Relaxed structures: HfRh on amorphous SiO2

The learned potential PET-MAD made the oxide and the electrode by melting and quenching. DFT then relaxed the atoms toward forces of 0.1 eV/Å.

A periodic stack of oxide and electrode (Hf34O68Rh33Si34), relaxed in r2SCAN:
169
Lattice="10.5 0 0 0 10.5 0 0 0 24.7826" pbc="T T T"
O 8.429 2.81 0.415
O 4.816 9.605 0.38
O 7.377 10.059 0.409
O 2.321 4.656 0.51
Si 6.005 4.919 0.544
Si 3.182 6.044 0.463
Si 3.52 0.057 0.755
O 4.67 5.709 0.92
Si 10.004 7.012 0.999
O 0.409 2.83 1.141
O 2.278 9.611 1.139
O 0.007 5.492 1.248
O 8.44 7.016 1.353
Si 1.068 4.293 1.472
Si 9.414 2.358 1.613
O 2.578 7.05 1.557
O 6.976 4.855 1.832
Si 7.686 0.097 1.915
O 9.216 0.746 1.901
O 0.237 8.099 1.934
O 3.77 1.107 1.97
Si 1.817 8.381 2.069
O 6.834 1.431 2.276
Si 7.616 6.195 2.498
O 9.056 3.272 2.908
O 6.378 7.092 2.944
O 1.523 4.172 3.027
O 7.229 9.526 3.037
Si 4.067 1.768 3.425
O 5.163 3.027 3.368
O 2.122 8.726 3.595
Si 6.366 1.937 3.742
O 8.546 5.928 3.765
Si 6.29 8.423 3.844
O 4.681 8.571 3.95
O 2.699 2.124 4.189
O 5.193 0.871 4.283
Si 1.552 3.256 4.355
Si 9.085 3.011 4.506
O 7.67 2.167 4.706
O 0.139 2.489 4.702
Si 3.249 8.344 4.689
O 0.305 6.176 4.811
O 2.886 6.817 5.204
Si 9.221 5.965 5.271
O 6.925 8.263 5.313
O 1.94 4.279 5.598
O 8.99 4.25 5.579
Si 1.578 6.036 5.847
O 3.16 9.372 5.899
Hf 7.567 7.599 7.043
Rh 5.908 5.375 7.278
Hf 4.212 10.199 7.33
Rh 6.692 0.475 7.385
Hf 1.85 3.824 7.764
Hf 8.418 4.524 7.827
Rh 0.407 6.113 7.9
Hf 5.554 2.835 8.127
Rh 8.948 9.686 8.177
Rh 3.172 1.749 8.486
Hf 0.734 0.632 8.603
Hf 3.063 6.897 8.735
Rh 5.458 8.277 8.687
Rh 10.319 2.971 9.057
Hf 7.951 1.419 9.417
Rh 3.8 4.39 9.442
Hf 0.143 8.255 9.448
Rh 2.784 9.756 9.556
Hf 6.113 5.768 9.694
Rh 5.377 0.579 9.754
Rh 8.846 6.403 10.005
Hf 7.593 8.713 10.311
Rh 7.907 3.851 10.511
Hf 0.619 5.213 10.467
Hf 2.429 2.544 10.899
Rh 9.547 10.434 10.929
Rh 2.3 7.471 11.14
Hf 4.666 8.629 11.218
Hf 5.678 2.787 11.356
Hf 9.927 2.461 11.711
Hf 1.418 9.928 11.825
Hf 3.559 5.292 11.909
Rh 6.825 0.083 12.05
Rh 3.967 0.589 12.123
Rh 6.526 6.564 12.165
Rh 9.017 8.096 12.773
Rh 1.023 4.286 12.899
Hf 8.799 5.197 12.9
Rh 7.842 2.646 13.206
Rh 1.355 1.551 13.349
Hf 0.947 6.982 13.373
Rh 3.727 3.039 13.466
Hf 9.09 0.246 13.7
Rh 4.141 7.06 13.678
Hf 6.635 8.637 13.903
Hf 3.416 9.483 14.132
Hf 5.712 1.362 14.199
Hf 5.723 4.766 14.328
Rh 0.875 9.494 14.407
Rh 7.62 6.345 15.047
Hf 10.109 2.906 15.128
Hf 2.656 4.777 15.098
Rh 10.234 5.507 15.444
Hf 2.534 1.429 15.604
Rh 7.406 3.491 15.786
Rh 1.989 7.363 15.847
Hf 9.464 8.158 15.763
Rh 4.801 10.34 16.088
Rh 10.056 0.475 16.212
Hf 4.632 7.402 16.189
Hf 7.539 0.478 16.515
Rh 7.011 8.369 16.841
Hf 5.212 2.71 16.995
Rh 1.649 3.367 17.012
Rh 4.132 5.095 17.216
Hf 6.792 5.621 17.429
Hf 1.124 5.791 17.598
O 6.383 1.269 18.158
O 8.733 1.753 19.14
Si 6.671 8.298 19.122
O 1.175 1.688 19.395
Si 7.147 1.656 19.534
O 6.367 6.615 19.536
O 3.946 2.364 19.692
O 6.461 3.085 19.929
O 0.816 5.719 19.867
Si 10.124 1.841 19.964
O 5.459 9.104 20.061
Si 2.482 2.024 20.341
O 4.636 4.874 20.442
O 7.753 8.722 20.404
Si 4.982 3.3 20.569
O 10.05 3.361 20.615
O 6.887 0.702 20.816
Si 0.778 4.342 20.928
Si 5.714 5.999 20.901
O 10.028 0.651 21.035
O 2.1 3.449 21.046
Si 6.593 9.625 21.138
O 2.556 7.169 21.235
Si 1.043 6.69 21.262
O 2.742 0.895 21.455
O 0.07 7.893 21.624
O 6.896 5.214 21.677
O 5.027 7.065 21.906
O 4.875 2.884 22.125
O 0.757 5.366 22.191
Si 3.58 7.553 22.439
Si 10.101 0.368 22.611
O 8.334 7.087 22.645
O 3.421 9.146 22.671
Si 2.597 0.038 22.82
O 7.357 2.6 22.819
O 6.334 9.437 22.752
Si 9.567 8.061 22.911
Si 7.777 5.626 22.968
O 9.124 9.624 22.976
O 1.028 10.275 23.036
O 9.825 1.823 23.281
O 8.943 4.514 23.256
Si 5.842 2.559 23.375
Si 8.702 2.943 23.621
O 3.174 6.729 23.769
O 5.617 1.095 23.915
O 3.069 0.81 24.16
O 6.782 5.78 24.206
Si 6.073 10.099 24.224
O 10.283 7.516 24.256
O 5.596 3.521 24.639

A periodic stack of oxide and electrode (Hf34O68Rh33Si34), relaxed in r2SCAN:
169
Lattice="10.5 0 0 0 10.5 0 0 0 27.2539" pbc="T T T"
O 6.816 8.267 0.018
O 2.257 7.835 0.371
O 5.391 5.972 0.465
Si 3.384 8.947 0.708
Si 5.157 4.422 0.884
O 6.642 3.793 1.007
O 9.331 4.329 1.111
Si 5.946 7.377 1.065
Si 0.201 5.214 1.181
O 1.538 4.306 1.323
O 7.935 10.293 1.361
O 4.638 8.255 1.468
O 2.814 10.145 1.615
Si 8.008 3.772 1.891
O 4.181 4.325 2.182
O 8.217 2.249 2.339
O 6.943 7.083 2.302
O 2.558 2.181 2.356
Si 2.646 3.793 2.39
O 0.083 6.246 2.423
Si 8.36 0.677 2.639
Si 2.834 0.666 2.857
O 9.896 0.404 3.012
O 7.742 4.701 3.187
O 4.265 0.648 3.626
Si 7.411 6.228 3.603
O 0.206 8.543 3.717
O 2.212 4.463 3.788
Si 10.347 6.988 3.843
O 7.446 0.223 3.905
O 1.765 0.172 3.954
Si 0.264 10.103 4.121
O 8.775 6.838 4.242
O 6.152 6.227 4.603
O 0.876 6.365 4.946
Si 2.22 5.474 5.034
O 4.906 8.671 5.043
Si 4.395 1.249 5.119
O 3.263 2.401 5.226
O 3.582 6.32 5.199
O 5.898 1.827 5.296
Si 7.207 0.859 5.374
Si 5.024 7.067 5.397
O 10.283 10.334 5.639
O 8.492 1.664 5.888
O 0.588 2.273 6.076
Si 2.089 2.799 6.258
O 2.088 4.447 6.32
O 4.157 0.198 6.361
O 6.758 10.164 6.475
Si 9.918 1.136 6.633
Si 5.252 9.196 6.622
O 5.546 7.397 6.901
O 2.646 2.215 7.698
Hf 3.463 0.245 8.474
Rh 2.168 5.06 8.537
Hf 7.041 0.021 8.708
Rh 9.567 0.852 8.933
Rh 2.135 8.496 8.925
Rh 4.993 8.722 8.925
Hf 1.061 2.549 9.22
Hf 4.126 3.35 9.191
Rh 9.229 8.741 9.759
Hf 8.185 2.901 10.049
Hf 3.845 6.442 10.097
Hf 0.792 6.554 10.09
Rh 6.083 4.814 10.226
Rh 5.812 1.693 10.427
Rh 8.831 5.711 10.491
Hf 6.968 7.671 10.465
Hf 1.037 10.087 10.624
Rh 2.949 1.536 10.822
Rh 1.946 4.201 11.118
Hf 4.702 9.781 11.319
Rh 10.323 1.991 11.51
Hf 8.214 0.045 11.627
Rh 2.288 8.026 11.757
Hf 4.573 3.828 12.188
Hf 10.125 4.408 12.426
Rh 4.915 6.663 12.374
Hf 9.643 7.777 12.407
Rh 7.444 2.563 12.566
Hf 7.298 5.344 12.591
Rh 6.968 8.294 13.035
Rh 4.846 1.357 13.136
Hf 2.301 5.874 13.125
Rh 10.453 10.242 13.089
Rh 2.649 10.277 13.199
Hf 1.901 2.302 13.291
Hf 4.123 8.504 14.307
Hf 6.635 10.446 14.44
Hf 9.338 1.778 14.479
Rh 0.002 6.233 14.486
Rh 8.447 4.325 14.826
Hf 5.095 5.722 14.817
Hf 6.199 2.914 14.894
Hf 1.075 8.651 14.879
Rh 3.506 3.651 14.977
Hf 8.056 7.084 15.155
Rh 8.979 9.513 15.193
Rh 1.165 0.829 15.53
Hf 3.742 0.962 15.723
Rh 2.702 6.451 15.652
Hf 0.798 4.013 15.759
Rh 6.217 8.734 16.448
Rh 2.9 9.103 16.798
Rh 6.606 5.666 16.937
Rh 5.987 1.513 17.128
Rh 9.504 5.533 17.151
Hf 8.158 0.148 17.339
Hf 8.064 3.348 17.296
Rh 2.374 2.598 17.384
Rh 10.188 1.913 17.483
Hf 4.767 3.805 17.596
Hf 1.088 7.054 17.643
Hf 4.479 7.163 17.616
Rh 10.461 9.428 17.738
Rh 2.671 5.178 18.047
Hf 8.21 7.494 18.177
Hf 2.101 0.446 18.556
Hf 0.482 3.972 18.889
Si 10.339 9.18 19.901
O 8.145 7.014 20.093
O 2.321 0.836 20.553
O 0.1 7.748 20.725
O 10.158 5.205 20.813
O 0.804 3.033 20.925
Si 9.408 6.686 21.004
O 9.776 10.089 21.145
Si 1.747 1.821 21.645
Si 10.483 4.062 21.927
O 9.152 3.375 22.376
O 2.788 2.751 22.502
O 8.919 6.625 22.536
O 6.634 3.098 22.649
Si 9.889 0.143 22.65
O 0.705 1.111 22.698
O 8.499 0.943 22.95
Si 8.076 2.464 23.132
O 6.569 7.855 23.126
O 3.744 7.976 23.098
O 0.899 4.441 23.184
O 3.313 5.35 23.323
Si 2.438 3.997 23.502
Si 7.766 6.867 23.634
O 9.958 9.514 23.796
Si 5.185 8.232 23.882
O 7.086 5.467 24.024
Si 6.615 3.943 24.083
Si 3.387 6.74 24.156
O 5.333 9.735 24.445
O 7.848 3.001 24.677
O 5.2 3.833 24.773
O 8.535 7.536 24.882
O 2.641 3.473 25.02
O 4.793 7.043 24.982
O 2.111 6.828 25.136
Si 9.451 8.839 25.182
O 4.242 1.441 25.441
Si 4.086 3.027 25.608
Si 4.897 0.02 25.797
O 0.258 8.438 26.023
O 8.568 9.853 26.077
Si 1.275 7.274 26.465
O 3.819 9.588 26.542
O 6.192 0.27 26.728
O 4.278 3.538 27.106
O 0.412 6.042 27.055
Si 7.398 9.788 27.192

A periodic stack of oxide and electrode (Hf34O68Rh33Si34), relaxed in r2SCAN:
169
Lattice="10.5 0 0 0 10.5 0 0 0 27.8562" pbc="T T T"
Si 9.065 8.227 1.066
O 10.103 9.459 1.184
O 6.451 0.738 1.298
Si 5.703 2.173 1.267
O 7.554 8.749 1.279
Si 6.191 9.623 1.298
O 3.023 1.142 1.395
O 6.478 3.634 1.432
O 0.657 1.087 2.049
O 9.64 7.217 2.182
O 4.25 5.117 2.379
O 1.777 6.275 2.5
Si 10.215 10.396 2.478
Si 2.072 1.648 2.617
O 4.792 2.525 2.608
O 5.379 9.197 2.613
Si 5.431 4.042 2.675
O 8.717 0.361 2.871
O 1.507 3.157 2.968
O 10.08 4.922 3.027
Si 0.235 6.386 3.023
Si 3.169 5.929 3.298
O 3.842 7.343 3.657
Si 0.142 3.617 3.771
O 9.375 2.632 3.889
Si 5.055 8.352 3.946
O 0.352 9.821 3.877
O 2.712 1.089 3.97
O 6.226 4.437 4.003
Si 8.501 1.305 4.167
O 6.922 1.507 4.327
O 0.398 6.977 4.54
O 6.373 7.564 4.456
O 2.874 5.077 4.648
O 4.588 9.361 5.099
O 4.462 2.215 5.328
O 0.596 4.029 5.276
Si 0.191 10.487 5.371
O 9.162 0.561 5.469
Si 2.842 1.655 5.546
O 8.695 7.981 5.541
Si 5.982 1.838 5.619
Si 6.414 4.619 5.602
Si 2.153 4.142 5.792
O 7.611 5.683 5.848
Si 7.259 7.282 5.784
Si 10.224 7.628 5.824
O 1.176 1.131 5.859
O 6.731 3.156 6.261
O 5.116 5.272 6.275
O 0.339 9.12 6.309
O 6.01 0.493 6.55
Si 4.7 9.896 6.627
O 3.357 0.444 6.665
O 6.576 7.851 7.119
O 0.025 6.865 7.229
Rh 2.643 3.495 7.924
Hf 4.351 5.53 8.049
Rh 3.229 8.033 8.023
Hf 0.331 8.686 8.536
Hf 0.986 5.595 8.617
Hf 3.07 0.251 8.763
Rh 5.991 0.788 8.915
Hf 5.809 8.503 8.869
Rh 6.736 4.047 9.091
Hf 9.059 1.308 9.227
Rh 9.579 4.031 9.608
Rh 8.376 9.205 9.695
Hf 4.727 2.778 9.933
Hf 1.395 2.701 10.143
Rh 0.851 0.041 10.205
Hf 8.225 6.563 10.221
Rh 2.964 4.94 10.316
Rh 5.48 6.252 10.335
Hf 2.918 7.975 10.497
Rh 0.134 7.5 10.921
Rh 4.33 10.402 11.061
Hf 6.843 0.583 11.263
Hf 7.444 3.76 11.477
Rh 9.542 1.884 11.64
Hf 0.076 4.982 11.817
Hf 9.467 9.63 11.996
Hf 6.029 8.181 12.198
Rh 3.727 6.327 12.396
Hf 2.179 0.656 12.6
Hf 3.229 3.675 12.619
Rh 5.53 2.4 12.76
Rh 6.264 5.658 13.01
Hf 1.417 7.562 13.346
Rh 3.568 8.962 13.281
Rh 0.817 2.945 13.451
Hf 8.526 6.999 13.745
Hf 8.413 1.683 13.919
Rh 8.45 4.246 13.913
Rh 7.732 9.503 14.135
Rh 0.118 0.18 14.188
Hf 5.211 0.237 14.2
Rh 2.497 5.223 14.583
Hf 4.505 6.937 14.909
Rh 3.224 2.154 15.028
Hf 5.442 3.655 15.148
Hf 0.071 5.098 15.055
Rh 0.027 8.062 15.432
Rh 7.057 5.869 15.74
Hf 2.409 9.88 15.663
Rh 7.156 1.27 16.061
Hf 0.72 2.184 16.056
Hf 6.558 8.628 16.542
Hf 9.353 10.143 16.532
Rh 4.759 0.243 16.847
Hf 8.187 3.69 16.885
Rh 3.273 4.393 16.882
Hf 1.959 6.658 16.87
Hf 9.046 6.79 17.181
Rh 4.043 8.141 17.271
Rh 0.101 4.552 17.552
Rh 5.69 3.026 17.696
Hf 5.22 5.724 17.737
Rh 1.259 0.287 17.822
Hf 3.236 1.994 17.815
Rh 9.364 1.697 18.034
Hf 6.894 0.761 18.456
Rh 8.263 8.921 18.469
O 8.893 9.102 20.679
O 1.301 8.483 21.241
O 6.873 7.6 21.515
Si 10.346 9.119 21.554
O 0.095 0.206 21.684
O 4.113 8.217 21.682
O 2.481 6.245 21.886
Si 8.033 8.621 22.033
O 5.035 5.765 22.121
Si 2.546 7.848 22.089
Si 5.416 7.351 22.23
O 0.732 2.558 22.569
O 3.032 3.894 22.751
Si 3.574 5.407 22.763
O 9.514 8.316 22.755
Si 0.248 1.085 23.013
O 7.259 9.615 23.078
Si 1.605 3.582 23.473
O 2.344 8.158 23.678
O 0.78 4.943 23.84
O 5.642 7.761 23.784
O 9.438 1.013 24.024
O 1.183 0.296 24.129
O 3.631 5.992 24.286
Si 6.544 8.954 24.416
O 1.919 2.845 24.863
Si 2.867 7.274 24.962
Si 10.417 0.341 25.203
O 9.694 6.598 25.194
Si 0.461 5.592 25.316
O 7.689 8.306 25.343
O 5.578 9.912 25.285
O 10.028 9.373 25.737
O 1.66 6.584 25.795
Si 9.171 7.977 25.892
O 3.698 8.212 25.978
O 0.145 1.499 26.326
Si 1.094 2.839 26.258
O 0.322 4.289 26.318
Si 4.491 9.547 26.469
O 3.43 0.259 26.73
O 2.234 2.661 27.367
O 9.15 7.592 27.453
Si 3.352 1.55 27.732
O 4.83 2.209 27.751
O 5.312 9.257 27.83
